Relaxed point defects in Si13Se2 (P-4m2)

Each is one defect in a periodic cell, named by the atoms that it adds and removes. Nearby atoms may have rearranged, and its site needn't be the most stable one. Unless it was free, the lattice is the bulk crystal's, which may come from another functional.

One Si vacancy (Se16Si103, charge -2), loosely relaxed in r2SCAN+rVV10:
119
Lattice="7.6164 7.6164 0 -7.6164 7.6164 0 0 0 21.9614" pbc="T T T"
Si -3.799 3.806 0.018
Si 0.001 3.819 0.023
Si 3.809 3.819 0.023
Si -3.808 7.607 0.023
Si -0.007 7.62 0.016
Si 3.817 7.619 0.017
Si -0.007 11.422 0.017
Si 0.001 15.223 0.023
Si 0.016 1.904 1.376
Si -3.796 5.699 1.398
Si -0.01 5.727 1.397
Si 3.819 5.727 1.398
Si -3.822 9.521 1.376
Si -0.015 9.521 1.388
Si 3.824 9.52 1.388
Si -0.01 13.315 1.398
Si 1.904 9.521 2.74
Si -1.876 1.903 2.753
Si -1.903 5.713 2.794
Si 1.905 5.733 2.754
Si 5.713 5.715 2.794
Si -5.711 9.52 2.767
Si -1.931 9.521 2.754
Si 1.905 13.311 2.753
Si -1.837 3.786 4.145
Si 1.906 3.835 4.109
Si -5.711 7.59 4.111
Si -1.967 7.639 4.147
Si 1.903 7.64 4.128
Si 5.777 7.64 4.148
Si -1.97 11.404 4.145
Si 1.905 11.403 4.125
Si -3.77 3.77 5.461
Si 0.064 3.759 5.548
Si 3.746 3.76 5.55
Si -0.036 7.658 5.467
Si 3.844 7.659 5.465
Si -0.037 11.388 5.461
Si -7.553 7.666 5.55
Si -3.869 7.665 5.551
Si -3.815 5.679 6.786
Si 0.008 5.745 6.785
Si 3.801 5.747 6.785
Si 0.008 13.296 6.786
Si -0.109 9.526 6.873
Si 3.92 9.525 6.874
Si 0.564 1.905 7.023
Si -4.371 9.521 7.023
Si -1.617 1.903 8.101
Si -1.903 5.719 8.127
Si 5.712 5.711 8.127
Si 1.905 5.773 8.136
Si -2.189 9.516 8.099
Si 1.905 13.273 8.138
Si 1.905 9.514 8.175
Se 1.905 3.682 8.968
Se -5.711 7.747 8.97
Se -1.833 3.816 9.509
Se -1.973 7.614 9.522
Se 5.785 7.61 9.515
Se -1.975 11.425 9.511
Se 1.907 7.662 9.58
Se 1.905 11.374 9.567
Se 0.013 1.903 12.365
Se -3.81 5.719 12.37
Se 0.005 5.708 12.367
Se 3.804 5.71 12.371
Se -3.817 9.521 12.359
Se -0.011 9.52 12.378
Se 3.819 9.52 12.377
Se 0.005 13.334 12.369
Si -1.891 1.905 13.777
Si -5.711 5.711 13.777
Si -1.902 5.713 13.774
Si 1.903 5.715 13.777
Si 5.713 5.713 13.773
Si -5.708 9.522 13.775
Si -1.917 9.521 13.778
Si 1.905 9.521 13.773
Si -1.904 3.809 15.127
Si 1.905 3.811 15.127
Si -5.712 7.616 15.126
Si -1.903 7.616 15.127
Si 1.906 7.62 15.126
Si 5.712 7.616 15.126
Si -1.903 11.426 15.127
Si 1.905 11.423 15.126
Si 0.001 0.001 16.499
Si -3.808 3.809 16.5
Si 0.001 3.81 16.499
Si 3.809 3.807 16.499
Si -3.809 7.618 16.498
Si 0.002 7.617 16.499
Si 3.809 7.617 16.5
Si 0.002 11.425 16.5
Si 0.002 1.905 17.868
Si -3.809 5.714 17.867
Si 0.001 5.713 17.868
Si 3.809 5.712 17.867
Si -3.809 9.521 17.869
Si 0.001 9.521 17.868
Si 3.809 9.521 17.869
Si 0.001 13.33 17.867
Si -1.901 1.905 19.238
Si 1.904 1.905 19.245
Si -1.904 5.713 19.236
Si 1.906 5.716 19.239
Si 5.713 5.712 19.237
Si -1.906 9.521 19.237
Si 1.905 9.521 19.241
Si 1.904 13.326 19.239
Si -1.898 3.81 20.606
Si 1.905 3.816 20.611
Si -5.712 7.611 20.611
Si -1.908 7.617 20.605
Si 1.905 7.618 20.612
Si 5.718 7.617 20.605
Si -1.908 11.425 20.606
Si 1.905 11.425 20.612

One Si vacancy (Se16Si103, charge -4), relaxed in r2SCAN+rVV10:
119
Lattice="7.6164 7.6164 0 -7.6164 7.6164 0 0 0 21.9614" pbc="T T T"
Si 0.009 3.785 0.026
Si 3.798 3.802 -0.001
Si 0.008 11.45 0.026
Si 3.797 11.432 -0.002
Si 0.115 1.703 1.104
Si 0.115 13.532 1.104
Si 0.017 5.72 1.337
Si 3.865 5.735 1.32
Si -3.81 5.755 1.318
Si -3.81 9.478 1.317
Si 0.018 9.514 1.337
Si 3.865 9.499 1.32
Si -1.764 1.872 2.578
Si 1.884 1.914 2.649
Si 1.884 13.32 2.649
Si -1.764 13.361 2.578
Si -1.897 5.719 2.676
Si 1.945 5.721 2.675
Si -1.897 9.515 2.676
Si 1.945 9.512 2.676
Si -1.85 3.775 3.975
Si 1.936 3.805 4.025
Si -5.69 7.617 4.009
Si -1.887 7.617 4.046
Si 1.931 7.617 4.043
Si 5.768 7.617 3.988
Si 1.936 11.429 4.025
Si -1.85 11.458 3.976
Si -3.755 3.791 5.365
Si 0.027 3.812 5.384
Si -7.585 7.617 5.39
Si -3.796 7.617 5.4
Si 0.021 7.617 5.406
Si 3.861 7.616 5.374
Si -3.755 11.443 5.364
Si 0.028 11.422 5.384
Si -3.776 5.692 6.742
Si 3.846 5.716 6.744
Si -3.776 9.542 6.742
Si 3.846 9.517 6.744
Si 0.036 1.909 6.752
Si 0.027 5.707 6.761
Si 0.028 9.527 6.76
Si 0.036 13.325 6.752
Si -1.871 1.902 8.097
Si -5.675 5.696 8.099
Si -1.879 5.709 8.101
Si 1.941 5.715 8.098
Si -5.675 9.537 8.099
Si -1.879 9.524 8.101
Si 1.941 9.519 8.098
Si -1.871 13.332 8.097
Se -1.865 3.804 9.499
Se 1.949 3.818 9.481
Se -5.612 7.616 9.458
Se -1.837 7.616 9.496
Se 1.967 7.617 9.477
Se 5.788 7.617 9.501
Se -1.866 11.429 9.498
Se 1.949 11.415 9.481
Se -0.046 1.913 12.462
Se -3.855 5.716 12.458
Se -0.051 5.716 12.465
Se 3.774 5.716 12.456
Se -3.855 9.518 12.459
Se -0.052 9.523 12.463
Se 3.774 9.519 12.458
Se -0.047 13.326 12.464
Si 1.859 1.905 13.872
Si -1.955 5.714 13.88
Si 1.868 5.71 13.864
Si 5.669 5.704 13.88
Si -1.955 9.52 13.88
Si 1.865 9.524 13.863
Si 5.671 9.53 13.879
Si 1.86 13.33 13.873
Si -1.968 3.819 15.233
Si 1.867 3.813 15.214
Si -5.755 7.617 15.217
Si -1.971 7.617 15.23
Si 1.869 7.617 15.202
Si 5.688 7.617 15.212
Si -1.967 11.415 15.233
Si 1.867 11.421 15.214
Si -0.042 3.807 16.574
Si 3.747 3.782 16.621
Si -3.872 7.617 16.619
Si -0.042 7.618 16.564
Si 3.778 7.617 16.566
Si 7.584 7.617 16.598
Si -0.041 11.427 16.574
Si 3.747 11.454 16.622
Si -0.05 5.721 17.931
Si 3.792 5.719 17.938
Si -0.049 9.514 17.932
Si 3.792 9.517 17.937
Si 0.003 1.917 17.956
Si -3.952 5.739 18.027
Si -3.952 9.496 18.025
Si 0.004 13.317 17.957
Si -1.968 5.73 19.289
Si 1.876 5.718 19.274
Si 5.706 5.758 19.299
Si -1.968 9.504 19.288
Si 1.877 9.517 19.274
Si 5.705 9.477 19.299
Si -5.835 5.894 19.487
Si -5.835 9.34 19.487
Si -1.901 3.802 20.616
Si 1.885 3.789 20.594
Si 1.929 7.617 20.635
Si -1.901 11.432 20.615
Si 1.884 11.445 20.594
Si -2.042 7.617 20.679
Si 6.031 7.617 20.721
Si -6.629 7.618 21.266
Si -4.117 7.617 21.865
Si -0.032 7.617 21.936
Si 3.944 7.617 21.885

One Se vacancy (Se15Si104, charge -2), loosely relaxed in r2SCAN+rVV10:
119
Lattice="7.6164 7.6164 0 -7.6164 7.6164 0 0 0 21.9614" pbc="T T T"
Si 0 7.615 0
Si 0 11.427 0
Si -0.001 1.905 1.367
Si -3.809 5.713 1.365
Si -0.001 5.71 1.365
Si 3.808 5.712 1.365
Si -3.806 9.52 1.362
Si 0 9.521 1.365
Si 3.806 9.521 1.362
Si -0.001 13.332 1.365
Si -5.713 5.713 2.736
Si -1.905 5.713 2.736
Si 1.904 5.713 2.736
Si 5.712 5.713 2.736
Si -5.71 9.52 2.734
Si -1.905 9.52 2.736
Si 1.904 9.521 2.735
Si 5.709 9.521 2.735
Si -1.906 3.808 4.102
Si 1.905 3.808 4.101
Si -5.711 7.617 4.102
Si -1.903 7.617 4.104
Si 1.903 7.617 4.103
Si 5.71 7.617 4.103
Si -1.905 11.424 4.102
Si 1.902 11.425 4.102
Si 0 0.002 5.474
Si -3.81 3.81 5.476
Si 0 3.808 5.473
Si 3.808 3.81 5.476
Si -3.808 7.616 5.478
Si 0 7.619 5.479
Si 3.807 7.617 5.477
Si -0.002 11.425 5.477
Si -0.001 1.906 6.843
Si -3.809 5.713 6.845
Si -0.001 5.711 6.842
Si 3.808 5.714 6.845
Si -3.805 9.522 6.844
Si 3.805 9.523 6.845
Si 0 13.332 6.842
Si -0.001 9.523 6.85
Si 1.905 1.904 8.194
Si -5.715 5.722 8.196
Si -1.902 5.711 8.196
Si 1.902 5.71 8.195
Si 5.714 5.72 8.196
Si -1.905 9.519 8.203
Si 1.904 9.519 8.203
Si 5.71 9.52 8.195
Se -1.906 3.803 9.595
Se 1.909 3.803 9.595
Se -5.712 7.625 9.601
Se -1.912 7.61 9.597
Se 1.906 7.609 9.596
Se 5.706 7.624 9.601
Se -1.908 11.432 9.592
Se 1.911 11.433 9.59
Se -0.001 5.573 12.44
Se -3.811 5.692 12.422
Se 3.808 5.692 12.422
Se -3.696 9.499 12.387
Se 0.001 9.516 12.424
Se 3.697 9.499 12.386
Se -0.001 13.464 12.439
Si -1.752 1.906 13.514
Si 1.75 1.906 13.512
Si -1.916 5.672 13.845
Si 1.913 5.672 13.845
Si -5.704 5.755 13.846
Si 5.702 5.755 13.846
Si -1.895 9.521 13.785
Si 1.897 9.521 13.786
Si -1.914 3.692 15.076
Si 1.912 3.692 15.075
Si -1.896 7.619 15.144
Si 1.894 7.619 15.144
Si -5.704 7.736 15.074
Si 5.702 7.736 15.075
Si -1.896 11.425 15.144
Si 1.894 11.425 15.144
Si -0.001 0.013 16.449
Si -3.79 3.803 16.481
Si -0.001 3.789 16.451
Si 3.788 3.804 16.481
Si -3.829 7.621 16.48
Si -0.001 7.607 16.516
Si 3.827 7.621 16.48
Si -0.001 11.429 16.516
Si -0.001 1.901 17.841
Si -3.809 5.713 17.844
Si -0.001 5.682 17.843
Si 3.807 5.713 17.845
Si -0.001 13.355 17.843
Si -3.799 9.521 17.855
Si -0.001 9.518 17.872
Si 3.797 9.52 17.856
Si -1.905 1.904 19.216
Si 1.903 1.904 19.216
Si -5.713 5.717 19.217
Si -1.905 5.706 19.217
Si 1.903 5.706 19.217
Si 5.712 5.718 19.217
Si -1.906 9.52 19.233
Si 1.904 9.521 19.233
Si -1.905 3.804 20.588
Si 1.904 3.805 20.588
Si -5.713 7.619 20.587
Si -1.902 7.609 20.588
Si 1.901 7.61 20.588
Si 5.711 7.619 20.587
Si -1.902 11.431 20.589
Si 1.901 11.431 20.589
Si -0.001 0.004 21.958
Si -3.81 3.809 21.957
Si 0 3.806 21.958
Si 3.809 3.809 21.957
Si -3.807 7.615 21.956
Si 3.807 7.615 21.957

One Se vacancy (Se15Si104, charge -1, atomic moments summing to 0.6 μB), relaxed in r2SCAN+rVV10:
119
Lattice="7.6164 7.6164 0 -7.6164 7.6164 0 0 0 21.9614" pbc="T T T"
Si -0.001 0.002 0.001
Si -3.809 3.81 0.001
Si -0.001 3.806 0.001
Si 3.808 3.809 0.001
Si -3.808 7.615 0.001
Si -0.001 7.614 0.003
Si 3.807 7.615 0.001
Si 0 11.427 0.003
Si 0 1.904 1.37
Si -3.809 5.712 1.37
Si -0.001 5.71 1.369
Si 3.808 5.712 1.37
Si -3.807 9.52 1.366
Si -0.001 9.521 1.368
Si 3.806 9.521 1.366
Si -0.001 13.331 1.369
Si 1.906 1.904 2.737
Si -5.713 5.713 2.739
Si -1.905 5.712 2.739
Si 1.903 5.712 2.739
Si 5.712 5.713 2.739
Si -1.904 9.521 2.738
Si 1.903 9.521 2.738
Si 5.71 9.521 2.737
Si -1.907 3.807 4.104
Si 1.905 3.807 4.103
Si -5.711 7.618 4.103
Si -1.903 7.617 4.104
Si 1.903 7.617 4.103
Si 5.71 7.618 4.103
Si -1.904 11.424 4.104
Si 1.902 11.424 4.104
Si 0 0.002 5.473
Si -0.001 3.807 5.473
Si 3.808 3.809 5.477
Si -3.807 7.616 5.476
Si 0 7.617 5.477
Si 3.807 7.616 5.476
Si -0.001 11.424 5.477
Si 3.806 11.425 5.477
Si -0.001 1.905 6.841
Si -3.809 5.713 6.842
Si -0.001 5.71 6.839
Si 3.808 5.713 6.842
Si -3.807 9.521 6.842
Si -0.001 9.521 6.846
Si 3.806 9.521 6.842
Si -0.001 13.332 6.839
Si -1.905 1.905 8.191
Si 1.904 1.905 8.19
Si -5.715 5.718 8.189
Si -1.903 5.707 8.19
Si 1.902 5.706 8.189
Si 5.714 5.719 8.189
Si -1.905 9.521 8.195
Si 1.904 9.523 8.194
Se -1.899 3.803 9.591
Se 1.902 3.803 9.591
Se -5.718 7.622 9.59
Se -1.906 7.61 9.583
Se 1.899 7.61 9.581
Se 5.713 7.622 9.591
Se -1.901 11.432 9.584
Se 1.904 11.433 9.585
Se -0.001 5.581 12.413
Se -3.809 5.709 12.429
Se 3.808 5.709 12.429
Se -3.718 9.517 12.408
Se 0 9.52 12.398
Se 3.718 9.517 12.407
Se -0.001 13.457 12.413
Si -1.713 1.903 13.496
Si 1.71 1.903 13.495
Si -1.895 5.663 13.836
Si 1.894 5.663 13.836
Si -5.723 5.759 13.836
Si 5.721 5.759 13.836
Si -1.879 9.519 13.773
Si 1.879 9.52 13.774
Si -1.914 3.679 15.082
Si 1.913 3.679 15.082
Si -1.898 7.613 15.144
Si 1.896 7.613 15.144
Si -5.704 7.743 15.082
Si 5.702 7.743 15.082
Si -1.898 11.425 15.145
Si 1.896 11.426 15.145
Si -0.001 0.019 16.454
Si -3.79 3.802 16.482
Si 0 3.786 16.455
Si 3.789 3.802 16.482
Si -3.828 7.622 16.482
Si -0.001 7.609 16.515
Si 3.826 7.622 16.482
Si -0.001 11.429 16.515
Si -3.809 5.712 17.85
Si -0.001 5.682 17.845
Si 0 13.357 17.845
Si 0 1.903 17.855
Si 3.808 5.712 17.85
Si -3.8 9.52 17.862
Si -0.001 9.519 17.877
Si 3.799 9.52 17.863
Si 1.904 1.904 19.225
Si -5.714 5.717 19.22
Si -1.904 5.707 19.22
Si 1.902 5.707 19.22
Si 5.713 5.717 19.22
Si -1.906 9.52 19.238
Si 1.905 9.52 19.238
Si 5.711 9.52 19.224
Si -1.905 3.806 20.593
Si 1.904 3.807 20.593
Si -5.712 7.617 20.593
Si -1.902 7.609 20.593
Si 1.902 7.609 20.594
Si 5.711 7.617 20.593
Si -1.903 11.431 20.594
Si 1.902 11.431 20.594

One interstitial Si atom (Se16Si105, charge +2), relaxed in r2SCAN+rVV10:
121
Lattice="7.6164 7.6164 0 -7.6164 7.6164 0 0 0 21.9614" pbc="T T T"
Si 0.001 0 0.01
Si -3.81 7.617 0
Si 0 7.617 0
Si 3.805 7.618 0
Si 0.004 1.911 1.361
Si -3.806 5.713 1.362
Si 0.004 5.714 1.363
Si 3.809 5.714 1.362
Si -3.806 9.523 1.362
Si 0.003 9.521 1.363
Si 3.809 9.524 1.362
Si 0.004 13.325 1.361
Si -1.899 1.909 2.726
Si 1.907 1.91 2.73
Si -5.709 5.712 2.73
Si -1.901 5.716 2.727
Si 1.908 5.717 2.732
Si -1.901 9.524 2.728
Si 1.908 9.523 2.732
Si -1.899 13.332 2.725
Si -1.89 3.811 4.086
Si 1.916 3.813 4.094
Si -5.711 7.619 4.089
Si -1.899 7.62 4.089
Si 1.909 7.62 4.097
Si 5.717 7.621 4.087
Si -1.889 11.432 4.085
Si 1.915 11.428 4.095
Si 0.001 0.005 5.459
Si -3.788 3.809 5.455
Si 0.011 3.826 5.46
Si -3.807 7.622 5.454
Si 0.002 7.623 5.461
Si 3.821 7.623 5.462
Si -3.787 11.439 5.454
Si 0.01 11.42 5.462
Si 0.008 1.914 6.816
Si -3.772 5.717 6.812
Si 0.011 5.726 6.83
Si 3.809 5.723 6.828
Si -3.769 9.531 6.808
Si 0.012 9.521 6.831
Si 3.808 9.525 6.827
Si 0.007 13.332 6.821
Si 1.933 2.026 8.111
Si 1.931 13.235 8.122
Si -1.894 2.013 8.152
Si -1.884 5.741 8.18
Si 1.91 5.734 8.179
Si -1.883 9.505 8.182
Si 1.911 9.512 8.181
Si -1.895 13.24 8.159
Se -5.483 7.636 9.47
Se -1.917 3.845 9.59
Se 1.906 3.834 9.582
Se -1.856 7.621 9.595
Se 1.958 7.621 9.586
Se 5.621 7.631 9.571
Se -1.914 11.401 9.591
Se 1.904 11.415 9.582
Si -7.514 7.581 11.067
Se -0.031 2.288 12.429
Se -3.812 5.698 12.373
Se 3.776 5.7 12.37
Se -0.009 5.76 12.368
Se -0.013 9.402 12.368
Se -3.805 9.531 12.363
Se 3.771 9.532 12.368
Se -0.04 12.863 12.487
Si -5.662 5.67 13.812
Si -1.901 5.72 13.781
Si 1.876 5.722 13.786
Si 5.613 5.673 13.823
Si -1.901 9.508 13.782
Si 1.871 9.505 13.785
Si -5.656 9.555 13.798
Si 5.618 9.552 13.805
Si -1.929 3.828 15.146
Si 1.897 3.827 15.147
Si -5.746 7.617 15.091
Si -1.921 7.615 15.129
Si 1.895 7.615 15.134
Si 5.713 7.617 15.101
Si -1.931 11.397 15.155
Si 1.901 11.397 15.152
Si -0.015 3.804 16.499
Si 3.792 3.796 16.526
Si -3.834 7.612 16.479
Si -0.014 7.616 16.496
Si 3.806 7.61 16.487
Si 7.604 7.616 16.487
Si -0.013 11.426 16.501
Si 3.797 11.415 16.527
Si -0.008 1.9 17.86
Si -3.827 5.718 17.863
Si -0.009 5.713 17.86
Si 3.809 5.714 17.867
Si -3.829 9.502 17.869
Si -0.008 9.518 17.862
Si 3.811 9.503 17.87
Si -0.007 13.331 17.86
Si 1.891 1.898 19.235
Si -1.914 5.717 19.225
Si 1.898 5.715 19.225
Si 5.711 5.716 19.233
Si -1.913 9.515 19.226
Si 1.899 9.516 19.227
Si 5.712 9.513 19.236
Si 1.893 13.333 19.233
Si -1.908 3.81 20.588
Si 1.902 3.81 20.588
Si -5.719 7.616 20.6
Si -1.906 7.616 20.595
Si 1.9 7.616 20.593
Si 5.714 7.615 20.603
Si -1.909 11.422 20.589
Si 1.902 11.423 20.588
Si -3.81 3.81 21.958
Si -0.002 3.813 21.955
Si 3.806 3.81 21.959
Si -0.002 11.421 21.956

One interstitial Si atom (Se16Si105, charge -2), loosely relaxed in r2SCAN+rVV10:
121
Lattice="7.6164 7.6164 0 -7.6164 7.6164 0 0 0 21.9614" pbc="T T T"
Si -3.791 3.793 0.003
Si 0.005 3.797 0.001
Si -3.796 7.604 0.014
Si 0.009 7.604 0.012
Si 3.816 7.604 0.016
Si -3.794 11.404 0.002
Si 0.012 11.411 0.001
Si 0.006 15.208 0.009
Si 0.006 1.891 1.349
Si -3.774 5.69 1.366
Si 0.022 5.699 1.371
Si 3.811 5.689 1.361
Si -3.806 9.508 1.371
Si 0.002 9.514 1.37
Si 3.825 9.512 1.373
Si 0.012 13.303 1.378
Si -1.876 1.891 2.727
Si 1.897 1.9 2.732
Si -5.677 5.686 2.722
Si -1.871 5.696 2.743
Si -1.909 9.506 2.734
Si 1.914 9.51 2.728
Si -1.912 13.298 2.724
Si 1.921 5.695 2.751
Si -1.84 3.786 4.102
Si 1.891 3.792 4.127
Si -5.675 7.595 4.065
Si -1.88 7.607 4.092
Si 1.933 7.611 4.097
Si 5.736 7.591 4.06
Si -1.953 11.401 4.101
Si 1.932 11.407 4.096
Si -3.745 3.796 5.433
Si 3.86 7.626 5.446
Si -0.022 11.392 5.396
Si 0.027 15.155 5.401
Si 3.77 3.785 5.519
Si -3.786 7.62 5.45
Si 0.024 7.596 5.457
Si 0.021 3.772 5.551
Si 0.062 1.765 6.807
Si -3.779 5.701 6.771
Si 3.77 5.742 6.826
Si 0.014 9.527 6.78
Si 3.902 9.531 6.82
Si -0.036 13.258 6.774
Si -0.068 5.735 6.874
Si -3.814 9.48 6.887
Si 1.907 13.171 8.045
Si 1.951 9.621 8.075
Si -1.965 5.774 8.242
Si 1.858 5.994 8.176
Si 5.818 9.372 8.189
Si -1.862 9.518 8.172
Si -1.927 13.267 8.157
Si -5.721 9.193 8.255
Se -1.257 3.648 9.492
Se -5.689 7.259 9.526
Se 1.884 7.872 9.518
Se 2.09 11.403 9.509
Se 5.723 7.502 9.573
Se -1.912 7.685 9.59
Se -1.834 11.396 9.554
Se 2.271 4.76 10.008
Si 1.181 2.746 10.158
Se -4.693 9.651 11.753
Se 0.003 5.598 12.449
Se -3.768 5.823 12.424
Se 0.08 9.411 12.407
Se -0.344 1.704 12.51
Se 3.912 5.71 12.515
Se 3.742 9.555 12.453
Se 0.021 13.229 12.454
Si -1.965 9.537 13.632
Si 1.664 1.922 13.657
Si -5.681 5.72 13.816
Si 1.931 5.723 13.829
Si 1.864 9.531 13.829
Si -1.896 5.764 13.872
Si 5.511 9.536 13.943
Si -1.837 13.32 13.928
Si 1.882 3.78 15.104
Si -5.709 7.671 15.08
Si -1.86 7.73 15.122
Si -1.854 11.337 15.138
Si -1.938 3.856 15.209
Si 1.9 7.629 15.172
Si 5.686 7.622 15.242
Si 1.903 11.437 15.173
Si 0.007 3.807 16.522
Si -7.585 7.644 16.514
Si -3.793 7.619 16.458
Si -0.006 7.61 16.531
Si -3.8 11.371 16.464
Si 0.001 11.432 16.54
Si 3.78 7.563 16.568
Si 3.786 11.415 16.56
Si 0.018 1.908 17.89
Si 3.792 5.641 17.874
Si -3.821 5.731 17.864
Si 0.01 5.705 17.89
Si -3.805 9.494 17.86
Si 0.024 9.516 17.887
Si 3.81 9.491 17.898
Si 0.015 13.344 17.877
Si -1.892 1.891 19.247
Si -5.707 5.722 19.25
Si -1.911 5.713 19.231
Si -5.694 9.511 19.249
Si -1.896 9.511 19.23
Si -1.904 13.319 19.226
Si 1.908 5.685 19.26
Si 1.913 9.511 19.262
Si -1.897 3.807 20.591
Si 1.915 3.789 20.617
Si -5.701 7.611 20.618
Si -1.895 7.612 20.603
Si 1.916 7.602 20.612
Si 5.715 7.598 20.605
Si -1.89 11.417 20.593
Si 1.92 11.426 20.604

One interstitial Si atom (Se16Si105, charge +1, atomic moments summing to 0.4 μB), loosely relaxed in r2SCAN+rVV10:
121
Lattice="7.6164 7.6164 0 -7.6164 7.6164 0 0 0 21.9614" pbc="T T T"
Si -3.811 3.812 -0.002
Si 3.805 3.809 -0.001
Si -3.81 7.618 -0.001
Si -0.003 7.617 -0.002
Si 3.81 7.619 -0.002
Si 7.613 7.617 0.007
Si 0.001 1.909 1.362
Si -3.81 5.717 1.365
Si 0.006 5.717 1.365
Si 3.813 5.716 1.362
Si -3.81 9.522 1.366
Si 0.005 9.519 1.365
Si 3.812 9.523 1.362
Si 0.001 13.328 1.362
Si -1.899 1.909 2.733
Si 1.901 1.908 2.733
Si -5.715 5.717 2.733
Si -1.901 5.715 2.728
Si 1.914 5.722 2.732
Si -1.901 9.526 2.73
Si 1.913 9.52 2.732
Si -1.898 13.333 2.733
Si -1.891 3.814 4.092
Si 1.921 3.816 4.087
Si -5.73 7.621 4.1
Si -1.898 7.621 4.09
Si 1.93 7.622 4.106
Si 5.714 7.622 4.1
Si -1.887 11.432 4.093
Si 1.917 11.427 4.088
Si -3.817 7.625 5.444
Si -3.795 3.807 5.456
Si 0.02 3.831 5.454
Si 3.828 3.832 5.455
Si 0.014 7.625 5.45
Si 3.832 7.625 5.497
Si 7.605 7.624 5.488
Si 0.02 11.422 5.463
Si -0.034 1.938 6.828
Si -3.758 5.723 6.802
Si 0.004 5.733 6.822
Si -3.753 9.533 6.795
Si 0.003 9.517 6.825
Si -0.038 13.318 6.84
Si 3.859 5.711 6.858
Si 3.853 9.544 6.853
Si 1.928 2.023 8.065
Si 1.924 13.243 8.08
Si -1.885 2.097 8.245
Si 1.92 5.737 8.15
Si -1.882 5.767 8.19
Si -1.883 9.48 8.192
Si 1.919 9.519 8.154
Si -1.886 13.167 8.264
Se -5.503 7.651 9.465
Se 5.719 7.655 9.539
Se 1.91 3.826 9.551
Se -1.907 3.941 9.596
Se -1.875 7.622 9.56
Se 1.976 7.626 9.568
Se -1.904 11.306 9.598
Se 1.906 11.431 9.561
Si -7.507 7.583 11.036
Se -0.04 2.281 12.416
Se -3.826 5.699 12.368
Se 3.776 5.705 12.371
Se -0.01 5.759 12.385
Se -0.01 9.387 12.385
Se -3.812 9.534 12.363
Se 3.767 9.524 12.362
Se -0.049 12.836 12.506
Si -1.914 5.717 13.778
Si 1.881 5.718 13.789
Si 5.615 5.666 13.817
Si -1.908 9.506 13.782
Si 1.877 9.503 13.79
Si 5.616 9.548 13.79
Si -5.669 9.552 13.79
Si 1.939 13.278 13.809
Si -1.928 3.819 15.139
Si 1.893 3.82 15.144
Si -5.758 7.613 15.083
Si -1.924 7.612 15.127
Si 1.896 7.612 15.136
Si 5.715 7.615 15.092
Si -1.934 11.398 15.156
Si 1.898 11.397 15.155
Si -0.017 3.804 16.498
Si 3.787 3.79 16.523
Si -3.841 7.608 16.47
Si -0.015 7.615 16.496
Si 3.809 7.609 16.483
Si 7.599 7.616 16.485
Si -0.016 11.422 16.504
Si 3.797 11.412 16.52
Si -0.012 1.9 17.858
Si -3.832 5.715 17.857
Si -0.011 5.712 17.861
Si 3.809 5.71 17.861
Si -3.834 9.497 17.864
Si -0.011 9.515 17.865
Si 3.812 9.503 17.867
Si -0.012 13.33 17.858
Si 1.888 1.896 19.233
Si -1.919 5.717 19.221
Si 1.899 5.715 19.224
Si 5.708 5.713 19.232
Si -1.919 9.512 19.224
Si 1.9 9.515 19.226
Si 5.71 9.515 19.235
Si 1.89 13.332 19.23
Si -1.91 3.813 20.587
Si 1.901 3.809 20.589
Si -5.721 7.614 20.6
Si -1.908 7.615 20.593
Si 1.902 7.615 20.595
Si 5.715 7.614 20.597
Si -1.91 11.419 20.588
Si 1.9 11.422 20.59
Si -0.004 3.814 21.958
Si -0.004 11.421 21.958
